Relaxed structures from a DFT study of interstitial H in amorphous InGaZnO4

They can include metastable forms and reference structures, such as a clean host or a free molecule. Learned potentials proposed many of the starting structures, and made any amorphous part.

A periodic cell (Ga24HIn24O96Zn24, charge -1), relaxed in HSE06:
169
Lattice="12.747 0 0 0 12.747 0 0 0 12.747" pbc="T T T"
In 8.698 1.845 0.146
O 6.825 2.956 0.099
O 10.031 3.433 0.214
O 3.772 7.033 0.184
In 7.028 10.137 0.217
O 6.747 5.751 0.335
O 10.381 6.998 0.327
O 8.272 12.307 0.259
Zn 5.075 2.03 0.574
O 5.959 8.358 0.605
Ga 10 11.52 0.585
O 11.312 0.057 0.717
O 9.045 9.662 0.705
In 3.371 11.6 0.698
In 12.67 3.109 0.75
O 0.973 6.833 1.075
O 1.546 12.577 1.111
Zn 3.877 8.652 1.37
O 12.567 10.24 1.469
O 3.963 0.781 1.635
Zn 3.22 3.972 1.684
Zn 6.633 4.311 1.816
Zn 6.879 7.128 1.762
O 1.64 2.873 1.989
O 4.99 3.297 2.111
Zn 10.05 4.003 2.056
Ga 10.293 6.967 2.143
Zn 12.48 12.154 2.15
O 8.201 1.713 2.186
Ga 2.155 1.151 2.344
O 11.47 2.682 2.401
O 3.897 10.411 2.436
O 7.025 10.406 2.398
In 7.789 12.492 2.509
O 11.205 5.491 2.639
O 9.636 11.479 2.55
O 8.509 7.318 2.732
O 8.281 4.423 2.9
In 8.953 9.437 2.879
O 10.901 8.471 2.999
O 2.711 5.218 3.119
In 1.468 6.913 3.067
O 3.463 7.722 3.054
Ga 12.37 9.539 3.137
Zn 5.026 1.674 3.296
O 6.137 6.082 3.26
O 0.589 0.802 3.428
Ga 5.46 10.703 3.351
O 5.91 12.491 3.635
Ga 4.362 6.176 3.858
O 1.11 8.826 3.986
O 11.976 11.119 3.975
O 3.168 1.704 4.069
Ga 11.963 2.112 4.055
In 8.371 2.597 4.117
Ga 7.944 5.889 4.202
Zn 3.077 9.476 4.207
O 8.365 0.315 4.608
In 2.328 3.679 4.572
In 11.401 5.219 4.691
In 10.075 11.77 4.659
O 6.41 2.085 4.779
O 10.202 3.336 4.818
O 5.133 9.667 4.803
O 4.236 4.536 4.945
O 0.484 6.311 4.859
O 8.995 9.857 4.892
Zn 0.456 12.304 4.903
O 0.246 3.439 4.951
O 9.65 6.36 4.976
O 2.416 11.56 5.016
O 11.259 0.794 5.14
Ga 6.633 0.273 5.408
Ga 3.218 0.42 5.432
O 7.541 4.549 5.541
O 4.333 7.139 5.476
Zn 5.737 3.648 5.812
O 7.335 7.247 5.843
Ga 5.739 8.264 5.852
In 9.508 8.167 6.041
O 4.864 0.027 6.123
In 0.577 7.938 6.127
O 11.546 8.931 6.133
Zn 9.604 3.845 6.645
Zn 3.793 5.661 6.596
O 2.221 1.267 6.703
O 2.116 4.246 6.725
O 2.238 9.097 6.661
H 4.668 2.673 6.754
O 11.487 4.879 6.846
Zn 1.907 10.951 6.822
O 10.133 11.704 6.785
O 0.189 11.983 6.811
Ga 0.282 3.776 6.952
Ga 7.29 5.72 7.092
Zn 11.705 10.522 7.147
O 7.136 12.266 7.136
In 10.879 0.885 7.264
O 5.571 5.077 7.391
O 9.288 2.115 7.567
O 12.541 2.115 7.591
O 5.532 8.796 7.596
Ga 8.602 11.344 7.753
In 3.255 2.746 7.898
O 10.14 7.22 7.93
O 8.396 9.511 7.851
Ga 0.997 0.562 8.016
O 8.63 4.781 8.057
In 5.25 12.311 8.098
O 3.389 6.787 8.257
O 0.345 7.158 8.253
In 3.599 8.888 8.251
Ga 11.601 5.964 8.419
O 2.166 11.878 8.527
O 7.047 6.791 8.823
O 4.453 1.314 8.944
O 0.273 4.452 8.853
Zn 9.988 8.95 8.9
O 11.656 9.937 9.047
O 11.962 0.279 9.198
In 1.823 5.739 9.176
In 5.103 5.942 9.221
O 4.665 10.666 9.206
O 1.755 1.814 9.328
In 6.852 8.861 9.305
In 8.762 2.871 9.432
O 3.413 4.312 9.356
O 9.391 11.739 9.367
In 8.945 6.295 9.584
Zn 0.257 8.525 9.746
O 2.161 9.299 9.774
In 12.578 2.498 9.904
O 6.724 3.251 9.934
O 10.705 3.21 10.098
Ga 11.258 11.509 10.055
O 6.272 0.014 10.173
Ga 5.755 1.779 10.216
O 10.943 5.97 10.174
Ga 2.028 11.113 10.184
O 8.905 8.265 10.406
Zn 3.024 1.072 10.521
O 5.056 7.837 10.531
O 6.916 10.299 10.835
Zn 8.181 12.262 10.78
O 8.619 1.4 10.917
Ga 5.238 11.332 10.879
O 8.645 4.779 11.004
O 1.875 6.765 10.96
O 5.338 5.21 11.139
O 0.453 11.305 11.13
Zn 3.759 3.944 11.206
O 3.302 12.038 11.193
Zn 3.163 8.347 11.275
O 4.41 2.112 11.501
Ga 10.572 4.47 11.454
Ga 6.963 4.348 11.63
O 12.303 8.418 11.563
O 10.497 10.851 11.625
O 0.366 1.933 11.847
In 10.213 8.75 11.95
O 12.278 4.725 12.249
Ga 5.457 6.875 12.181
Zn 0.178 0.094 12.329
Zn 12.235 6.645 12.493
Zn 0.655 9.735 12.599
O 2.647 4.382 12.651
Ga 2.191 6.122 12.658
O 2.656 9.638 12.708
O 5.327 11.328 12.715

A periodic cell (Ga24HIn24O96Zn24, charge -1), relaxed in r2SCAN:
169
Lattice="12.747 0 0 0 12.747 0 0 0 12.747" pbc="T T T"
In 8.528 1.904 0.102
O 6.759 3.147 0.172
O 9.953 3.377 0.222
O 3.697 7.103 0.244
In 7.021 10.161 0.182
O 8.295 12.389 0.191
O 6.757 5.908 0.291
O 10.376 6.989 0.331
Zn 5.086 2.096 0.491
Ga 9.999 11.559 0.554
In 3.36 11.685 0.636
O 11.336 0.062 0.698
O 5.885 8.444 0.684
O 9.028 9.679 0.698
In 0.037 3.185 0.795
O 0.957 6.657 1.122
O 1.528 12.638 1.115
Zn 3.834 8.782 1.329
O 3.977 0.856 1.518
O 12.602 10.263 1.487
Zn 6.937 7.207 1.717
Zn 3.319 4.029 1.753
Zn 6.649 4.36 1.831
Zn 10.08 3.985 2.031
Ga 10.321 6.966 2.143
O 8.063 1.752 2.18
O 1.715 2.975 2.225
O 5.027 3.301 2.208
Zn 12.468 12.18 2.161
Ga 2.169 1.155 2.353
O 11.534 2.701 2.394
O 7.031 10.432 2.382
O 3.853 10.508 2.438
O 9.649 11.51 2.526
In 7.786 12.506 2.5
O 11.235 5.482 2.619
O 8.523 7.324 2.747
O 8.324 4.457 2.877
In 8.97 9.46 2.868
O 3.418 7.831 3.016
O 10.912 8.479 2.995
In 1.497 6.874 3.092
Ga 12.383 9.543 3.147
Zn 5.068 1.597 3.237
O 6.152 6.078 3.19
Ga 5.456 10.677 3.333
O 2.992 5.203 3.389
O 0.58 0.818 3.451
Ga 4.428 6.437 3.691
O 5.899 12.471 3.651
O 3.206 1.514 3.984
O 1.108 8.815 4.005
O 11.977 11.121 3.987
Ga 11.918 2.132 4.088
In 8.37 2.618 4.116
Ga 8.014 5.916 4.174
Zn 2.97 9.65 4.168
In 2.28 3.455 4.498
O 8.379 0.331 4.592
In 11.436 5.232 4.678
O 5.101 9.54 4.712
In 10.07 11.769 4.675
O 6.412 2.06 4.818
O 10.262 3.331 4.754
O 0.522 6.285 4.855
O 8.982 9.863 4.893
Zn 0.416 12.335 4.94
O 0.256 3.432 5.02
O 9.694 6.379 4.98
O 2.389 11.471 5.053
O 11.273 0.777 5.169
Ga 6.647 0.239 5.42
Ga 3.204 0.341 5.423
O 7.595 4.539 5.473
O 4.455 6.886 5.46
O 3.904 3.602 5.822
Zn 5.839 3.59 5.812
O 7.353 7.225 5.815
Ga 5.731 8.217 5.843
O 4.851 0.045 6.118
In 9.512 8.184 6.075
O 11.56 8.919 6.131
In 0.593 7.902 6.165
O 2.163 1.296 6.605
Zn 9.662 3.88 6.601
Zn 3.738 5.531 6.605
O 2.279 9.022 6.712
O 10.135 11.67 6.812
O 0.2 11.96 6.84
O 11.447 4.931 6.855
Zn 1.893 10.865 6.888
Ga 0.196 3.814 7.032
O 1.908 4.54 7.061
Ga 7.299 5.717 7.062
O 7.111 12.144 7.071
Zn 11.711 10.496 7.163
In 10.863 0.863 7.311
O 5.634 4.9 7.288
O 9.335 2.173 7.461
O 5.544 8.816 7.539
O 12.523 2.121 7.609
In 3.133 2.811 7.787
Ga 8.591 11.336 7.784
O 8.399 9.5 7.891
Ga 0.997 0.579 8.017
O 8.645 4.802 8.023
O 10.119 7.227 7.971
In 5.224 12.317 8.095
O 3.537 6.672 8.301
O 0.334 7.145 8.28
In 3.645 8.779 8.34
H 7 1.834 8.493
Ga 11.571 5.966 8.492
O 2.207 11.911 8.504
O 4.457 1.483 8.724
O 6.96 6.74 8.81
Zn 9.968 8.942 8.947
O 0.109 4.456 8.998
In 1.831 5.659 9.105
O 11.626 9.938 9.071
O 11.956 0.284 9.222
In 5.188 5.541 9.237
O 4.624 10.605 9.188
O 1.728 1.81 9.32
In 8.575 2.931 9.283
In 6.777 8.848 9.328
O 3.405 4.204 9.403
O 9.356 11.889 9.385
In 8.883 6.301 9.612
Zn 0.25 8.502 9.761
O 2.108 9.31 9.773
Ga 6.003 1.905 9.916
In 12.513 2.502 9.948
O 6.504 3.746 9.928
O 6.096 12.727 10.047
Ga 11.245 11.522 10.072
O 10.534 3.056 10.155
O 10.88 5.968 10.231
Ga 2.021 11.14 10.164
Zn 3.198 1.128 10.357
O 8.834 8.271 10.431
O 5.038 8.044 10.601
Zn 8.011 12.336 10.704
O 6.946 10.374 10.813
O 7.987 1.591 10.864
O 1.872 6.724 10.933
Ga 5.18 11.313 10.854
O 8.608 4.817 11.055
O 0.442 11.332 11.126
O 3.289 12.09 11.149
Zn 3.729 3.852 11.276
O 5.096 5.341 11.303
Zn 3.106 8.374 11.276
O 4.589 2.106 11.358
Ga 10.48 4.409 11.452
O 12.31 8.4 11.586
O 10.5 10.832 11.623
Ga 6.868 4.51 11.664
O 0.403 1.982 11.89
In 10.197 8.735 11.953
O 12.204 4.693 12.24
Ga 5.382 7.007 12.186
Zn 0.191 0.138 12.31
Zn 12.223 6.603 12.455
Ga 2.199 6.094 12.63
Zn 0.618 9.789 12.575
O 2.601 4.322 12.745
O 2.618 9.708 12.687
O 5.313 11.338 12.695

A periodic cell (Ga24HIn24O96Zn24, charge -1), relaxed in HSE06:
169
Lattice="12.747 0 0 0 12.747 0 0 0 12.747" pbc="T T T"
In 8.508 1.912 0.102
O 6.753 3.149 0.163
O 9.931 3.369 0.22
O 3.697 7.116 0.214
In 7.007 10.151 0.176
O 8.306 12.416 0.189
O 6.734 5.9 0.297
O 10.377 7.027 0.355
Zn 5.073 2.092 0.483
Ga 9.99 11.572 0.545
In 3.369 11.68 0.633
O 11.35 0.038 0.707
O 5.893 8.438 0.684
O 9.014 9.698 0.687
In 0.019 3.168 0.786
O 0.976 6.637 1.139
O 1.549 12.643 1.103
Zn 3.836 8.778 1.323
O 3.981 0.843 1.529
O 12.656 10.251 1.516
Zn 6.928 7.19 1.723
Zn 3.297 4.025 1.771
Zn 6.637 4.352 1.826
Zn 10.076 3.992 2.022
O 8.048 1.744 2.179
O 1.699 2.962 2.196
O 5.015 3.291 2.194
Ga 10.305 6.98 2.163
Zn 12.49 12.161 2.156
Ga 2.172 1.159 2.346
O 11.534 2.709 2.391
O 7.033 10.445 2.374
O 3.87 10.505 2.438
O 9.642 11.51 2.525
In 7.793 12.506 2.503
O 11.206 5.492 2.632
O 8.513 7.34 2.753
O 8.309 4.453 2.883
In 8.967 9.472 2.858
O 3.413 7.808 3.003
O 10.902 8.498 2.989
In 1.499 6.87 3.104
Zn 5.064 1.596 3.239
O 6.144 6.077 3.206
Ga 12.383 9.541 3.163
Ga 5.468 10.676 3.338
O 0.586 0.811 3.443
O 2.983 5.191 3.419
Ga 4.422 6.432 3.704
O 5.912 12.466 3.657
O 3.197 1.528 3.991
O 1.114 8.808 4.006
O 11.969 11.117 3.996
Ga 11.934 2.128 4.074
In 8.373 2.613 4.099
Zn 2.963 9.668 4.137
Ga 8.008 5.91 4.179
In 2.291 3.452 4.536
O 8.384 0.329 4.584
O 10.251 3.332 4.747
In 11.424 5.226 4.678
O 5.114 9.53 4.705
In 10.07 11.771 4.671
O 6.43 2.064 4.819
O 0.492 6.304 4.848
O 9.003 9.856 4.883
Zn 0.414 12.333 4.937
O 0.267 3.424 5.012
O 9.692 6.384 4.969
O 2.4 11.483 5.058
O 11.272 0.782 5.155
Ga 6.655 0.245 5.417
Ga 3.212 0.351 5.43
O 7.606 4.546 5.488
O 4.449 6.888 5.465
O 3.915 3.591 5.85
Zn 5.854 3.586 5.831
O 7.352 7.228 5.823
Ga 5.73 8.214 5.85
O 4.859 0.052 6.119
In 9.53 8.181 6.055
O 11.567 8.915 6.145
In 0.588 7.898 6.175
O 2.172 1.293 6.617
Zn 9.646 3.877 6.597
Zn 3.749 5.529 6.621
O 2.249 9.02 6.748
O 11.447 4.921 6.848
O 10.129 11.685 6.806
O 0.198 11.963 6.835
Zn 1.896 10.873 6.884
Ga 0.195 3.81 7.033
O 1.907 4.524 7.051
Ga 7.312 5.729 7.069
O 7.117 12.156 7.067
Zn 11.701 10.506 7.165
In 10.872 0.869 7.291
O 5.647 4.919 7.292
O 9.356 2.174 7.475
O 5.533 8.798 7.549
O 12.526 2.116 7.606
In 3.126 2.804 7.8
Ga 8.591 11.343 7.784
O 8.386 9.514 7.9
Ga 0.994 0.573 8.021
O 8.643 4.802 8.034
O 10.111 7.223 7.953
In 5.244 12.334 8.093
O 3.532 6.672 8.316
O 0.328 7.132 8.281
In 3.64 8.777 8.34
H 7.006 1.831 8.489
Ga 11.567 5.959 8.481
O 2.183 11.905 8.513
O 4.465 1.484 8.721
O 6.971 6.744 8.82
Zn 9.958 8.932 8.934
O 0.118 4.447 8.989
In 1.829 5.654 9.106
O 11.614 9.936 9.068
O 11.944 0.279 9.211
In 5.196 5.546 9.226
O 4.62 10.627 9.163
O 1.723 1.805 9.322
In 8.579 2.925 9.28
In 6.777 8.844 9.323
O 3.407 4.212 9.388
O 9.349 11.884 9.387
In 8.889 6.299 9.615
Zn 0.252 8.497 9.77
O 2.118 9.306 9.779
Ga 6.011 1.909 9.923
In 12.504 2.496 9.935
O 6.517 3.742 9.928
O 6.098 12.728 10.048
Ga 11.228 11.519 10.059
O 10.531 3.052 10.156
O 10.875 5.945 10.208
Ga 2.022 11.134 10.169
Zn 3.212 1.114 10.343
O 8.857 8.263 10.434
O 5.049 8.059 10.603
Zn 8.01 12.349 10.703
O 6.935 10.359 10.81
Ga 5.181 11.306 10.838
O 7.984 1.603 10.864
O 1.861 6.708 10.932
O 8.61 4.842 11.071
O 0.449 11.33 11.127
O 3.295 12.081 11.144
Zn 3.751 3.868 11.261
O 5.12 5.357 11.276
Zn 3.107 8.369 11.278
O 4.587 2.112 11.351
Ga 10.474 4.399 11.451
O 12.303 8.401 11.594
O 10.506 10.836 11.624
Ga 6.874 4.511 11.66
O 0.364 1.986 11.879
In 10.196 8.747 11.957
Ga 5.386 7.014 12.177
Zn 0.195 0.137 12.309
O 12.174 4.697 12.272
Zn 12.215 6.609 12.498
Ga 2.205 6.093 12.627
Zn 0.619 9.796 12.576
O 2.644 4.338 12.742
O 2.626 9.715 12.69
O 5.311 11.327 12.679

A periodic cell (Ga24HIn24O96Zn24, charge -1), relaxed in r2SCAN:
169
Lattice="12.747 0 0 0 12.747 0 0 0 12.747" pbc="T T T"
In 8.8 1.833 0.092
O 6.88 2.937 0.103
O 10.123 3.456 0.187
O 3.775 7.049 0.175
In 7.023 10.158 0.163
O 8.245 12.247 0.23
O 6.786 5.765 0.302
O 10.412 6.933 0.336
Zn 5.078 2.115 0.425
O 5.964 8.362 0.605
Ga 9.995 11.495 0.591
O 11.251 0.132 0.696
O 9.033 9.614 0.707
In 3.34 11.635 0.662
In 0.019 3.148 0.758
O 1.009 6.721 1.139
O 1.489 12.582 1.148
Zn 3.869 8.711 1.317
O 3.908 0.875 1.456
O 12.503 10.293 1.453
Zn 6.967 7.138 1.698
Zn 3.197 4.05 1.764
Zn 6.663 4.321 1.8
O 4.969 3.391 1.962
Zn 10.114 4.028 2.014
O 8.415 1.681 2.124
O 1.656 2.928 2.095
Ga 10.328 6.961 2.159
Zn 12.38 12.204 2.187
Ga 2.113 1.153 2.356
O 11.515 2.702 2.385
O 3.855 10.444 2.435
O 7.011 10.385 2.377
In 7.769 12.503 2.441
O 9.635 11.485 2.543
O 11.276 5.497 2.644
O 8.533 7.295 2.745
O 8.342 4.474 2.845
In 8.941 9.434 2.873
Zn 4.95 1.691 3.047
O 3.436 7.732 2.978
O 10.909 8.48 2.996
In 1.501 6.838 3.136
Ga 12.37 9.559 3.127
O 6.174 6.046 3.201
Ga 5.456 10.688 3.338
O 0.53 0.823 3.446
O 2.978 5.114 3.489
O 5.854 12.522 3.463
Ga 4.44 6.357 3.696
O 3.178 1.533 3.991
In 8.425 2.637 4.004
O 1.114 8.824 3.957
O 11.947 11.128 3.987
Ga 11.901 2.138 4.085
Ga 7.999 5.902 4.209
Zn 2.972 9.639 4.186
O 6.339 2.279 4.311
O 8.288 0.347 4.584
In 11.419 5.236 4.709
O 5.08 9.527 4.707
In 10.006 11.765 4.694
O 10.257 3.333 4.792
In 2.35 3.439 4.768
O 0.495 6.31 4.891
O 8.947 9.86 4.887
Zn 0.415 12.331 4.915
O 0.251 3.413 5.007
O 9.687 6.396 4.993
O 2.384 11.511 5.035
Ga 6.522 0.596 5.178
O 11.187 0.789 5.153
Ga 3.31 0.316 5.437
O 7.668 4.501 5.549
O 4.462 6.852 5.452
O 7.34 7.193 5.804
Ga 5.724 8.192 5.825
O 4.106 3.482 5.951
O 5 12.62 6.015
Zn 6.045 3.351 6.059
In 9.487 8.204 6.103
O 11.534 8.971 6.128
In 0.565 7.955 6.155
O 2.251 1.285 6.605
Zn 9.607 3.854 6.629
Zn 3.883 5.439 6.604
O 2.268 9.089 6.622
O 6.881 1.615 6.819
Zn 1.813 10.908 6.844
O 9.994 11.696 6.841
O 0.11 12.027 6.813
O 1.969 4.409 6.893
O 11.432 4.902 6.873
H 7.849 1.72 7.047
Ga 0.208 3.81 7.008
Ga 7.339 5.703 7.101
Zn 11.62 10.543 7.18
In 10.886 0.822 7.308
O 5.682 4.945 7.433
O 5.547 8.791 7.536
O 9.312 2.119 7.59
O 12.544 2.107 7.594
O 8.435 9.435 7.816
In 3.251 2.748 7.868
Ga 8.418 11.329 7.859
Ga 1.041 0.596 7.981
O 10.163 7.237 7.992
In 5.831 12.366 8.007
O 8.667 4.774 8.092
O 3.46 6.813 8.179
O 0.348 7.179 8.257
In 3.634 8.967 8.253
O 4.671 1.403 8.542
Ga 11.594 5.984 8.479
O 2.087 11.867 8.485
O 7.054 6.815 8.79
O 0.197 4.489 8.929
In 1.855 5.733 9.033
Zn 9.989 9.005 8.958
O 11.7 9.933 9.072
O 4.698 10.763 9.134
In 5.122 5.958 9.201
O 11.928 0.307 9.258
O 1.79 1.82 9.31
O 3.461 4.324 9.323
In 6.835 8.909 9.287
O 9.406 11.578 9.441
In 8.757 2.899 9.478
In 8.933 6.326 9.617
Zn 0.296 8.528 9.769
O 2.177 9.353 9.778
In 12.582 2.49 9.888
O 6.71 3.242 9.992
Ga 5.557 1.853 10.07
O 10.731 3.233 10.108
Ga 11.267 11.5 10.099
Ga 2.034 11.19 10.169
O 6.229 0.15 10.284
O 10.941 6.034 10.256
O 8.876 8.291 10.444
O 5.075 7.878 10.517
O 6.921 10.39 10.786
Ga 5.177 11.428 10.815
Zn 8.136 12.258 10.761
O 8.799 1.332 10.879
O 1.936 6.752 10.889
O 8.652 4.758 10.999
Zn 2.519 1.297 11.054
O 5.324 5.235 11.144
O 0.447 11.327 11.138
Zn 3.706 4.048 11.203
Zn 3.172 8.375 11.245
O 3.217 12.186 11.204
O 4.261 2.181 11.402
Ga 10.614 4.513 11.448
Ga 6.955 4.338 11.626
O 12.357 8.383 11.599
O 10.588 10.799 11.697
O 0.666 1.88 11.833
In 10.239 8.708 11.972
O 12.377 4.703 12.197
Ga 5.468 6.897 12.167
Zn 0.119 0.061 12.37
Zn 12.276 6.617 12.514
Ga 2.196 6.139 12.608
Zn 0.633 9.776 12.599
O 2.613 4.381 12.702
O 2.625 9.647 12.697
O 5.257 11.268 12.654

A periodic cell (Ga24HIn24O96Zn24, charge -1), relaxed in HSE06:
169
Lattice="12.747 0 0 0 12.747 0 0 0 12.747" pbc="T T T"
In 8.759 1.858 0.092
O 6.86 2.951 0.096
O 10.073 3.47 0.186
O 3.78 7.062 0.156
In 7.019 10.156 0.158
O 8.237 12.249 0.231
O 6.769 5.764 0.295
Zn 5.054 2.118 0.424
O 10.417 6.965 0.358
O 5.975 8.361 0.597
Ga 9.982 11.507 0.581
O 11.266 0.106 0.704
In 0.023 3.129 0.744
O 9.027 9.628 0.701
In 3.349 11.629 0.657
O 1.51 12.579 1.139
O 1.025 6.691 1.159
Zn 3.876 8.709 1.315
O 3.919 0.856 1.472
O 12.548 10.28 1.478
Zn 6.965 7.128 1.696
Zn 3.189 4.044 1.779
Zn 6.652 4.321 1.792
O 1.657 2.904 2.042
O 4.963 3.378 1.968
Zn 10.121 4.041 2.009
O 8.392 1.674 2.114
Ga 10.316 6.977 2.177
Zn 12.398 12.185 2.182
Ga 2.121 1.149 2.35
O 11.525 2.711 2.37
O 3.874 10.444 2.435
O 7.015 10.387 2.373
In 7.774 12.497 2.442
O 9.629 11.487 2.542
O 11.252 5.512 2.662
O 8.525 7.313 2.749
O 8.331 4.473 2.85
In 8.942 9.447 2.867
O 3.435 7.711 2.969
O 10.902 8.497 2.996
Zn 4.95 1.692 3.063
Ga 12.371 9.556 3.143
O 6.168 6.049 3.208
In 1.506 6.839 3.151
Ga 5.47 10.688 3.343
O 0.537 0.819 3.435
O 2.973 5.103 3.511
O 5.875 12.517 3.471
Ga 4.437 6.351 3.708
O 3.17 1.551 4.001
In 8.428 2.633 3.981
O 1.121 8.822 3.961
O 11.942 11.125 3.995
Ga 11.915 2.139 4.067
Ga 7.993 5.9 4.211
Zn 2.969 9.663 4.155
O 6.357 2.279 4.315
O 8.298 0.349 4.574
In 11.407 5.239 4.713
O 5.088 9.527 4.707
In 10.008 11.771 4.689
O 10.244 3.337 4.778
In 2.362 3.444 4.808
O 0.472 6.33 4.887
O 8.97 9.86 4.879
Zn 0.412 12.335 4.909
O 0.258 3.407 4.996
O 9.681 6.404 4.99
O 2.397 11.523 5.038
O 11.191 0.797 5.141
Ga 6.54 0.602 5.181
Ga 3.319 0.328 5.44
O 4.462 6.85 5.458
O 7.664 4.519 5.561
O 7.337 7.204 5.814
Ga 5.719 8.193 5.833
O 4.118 3.48 5.982
O 5.011 12.636 6.013
Zn 6.059 3.354 6.067
In 9.496 8.206 6.09
O 11.539 8.964 6.148
In 0.559 7.95 6.172
O 2.263 1.281 6.617
Zn 9.591 3.858 6.623
Zn 3.891 5.441 6.627
O 2.237 9.086 6.666
O 6.9 1.621 6.812
Zn 1.82 10.918 6.839
O 9.989 11.715 6.834
O 0.115 12.028 6.805
O 1.966 4.386 6.872
O 11.434 4.892 6.865
H 7.86 1.727 7.049
Ga 0.207 3.802 7.002
Ga 7.343 5.719 7.107
Zn 11.611 10.557 7.177
In 10.886 0.832 7.291
O 5.689 4.973 7.451
O 5.53 8.779 7.547
O 9.324 2.125 7.601
O 12.544 2.1 7.587
O 8.437 9.444 7.816
In 3.253 2.74 7.881
Ga 8.418 11.334 7.859
Ga 1.037 0.59 7.978
O 10.16 7.227 7.978
In 5.819 12.355 8.004
O 8.664 4.782 8.095
O 3.446 6.809 8.198
O 0.342 7.165 8.263
In 3.624 8.959 8.261
O 4.685 1.404 8.54
Ga 11.591 5.973 8.469
O 2.07 11.863 8.492
O 7.066 6.83 8.801
O 0.204 4.478 8.915
Zn 9.99 8.985 8.947
In 1.846 5.73 9.054
O 11.687 9.936 9.067
O 4.679 10.772 9.124
O 11.921 0.301 9.242
In 5.126 5.99 9.198
O 1.782 1.817 9.303
O 3.446 4.327 9.311
In 6.845 8.909 9.274
O 9.396 11.599 9.439
In 8.765 2.901 9.481
In 8.94 6.324 9.615
Zn 0.288 8.533 9.772
O 2.179 9.349 9.785
In 12.578 2.474 9.871
O 6.723 3.224 9.996
Ga 5.567 1.843 10.069
O 10.736 3.209 10.123
Ga 11.252 11.498 10.088
O 10.935 6.002 10.237
Ga 2.033 11.184 10.171
O 6.223 0.138 10.284
O 8.907 8.28 10.447
O 5.076 7.877 10.511
O 6.909 10.366 10.779
Ga 5.179 11.413 10.804
Zn 8.13 12.274 10.76
O 8.781 1.351 10.893
O 1.925 6.737 10.903
Zn 2.522 1.292 11.04
O 8.648 4.762 10.987
O 5.341 5.246 11.118
O 0.449 11.321 11.134
Zn 3.73 4.055 11.188
O 3.212 12.181 11.205
Zn 3.165 8.367 11.25
O 4.264 2.181 11.389
Ga 10.61 4.498 11.447
Ga 6.956 4.341 11.612
O 12.349 8.381 11.605
O 10.585 10.803 11.693
O 0.651 1.877 11.817
In 10.241 8.718 11.98
O 12.351 4.697 12.228
Ga 5.471 6.904 12.157
Zn 0.127 0.053 12.368
Zn 12.272 6.617 12.55
Ga 2.209 6.137 12.618
Zn 0.635 9.777 12.598
O 5.253 11.249 12.639
O 2.657 4.394 12.701
O 2.632 9.65 12.703
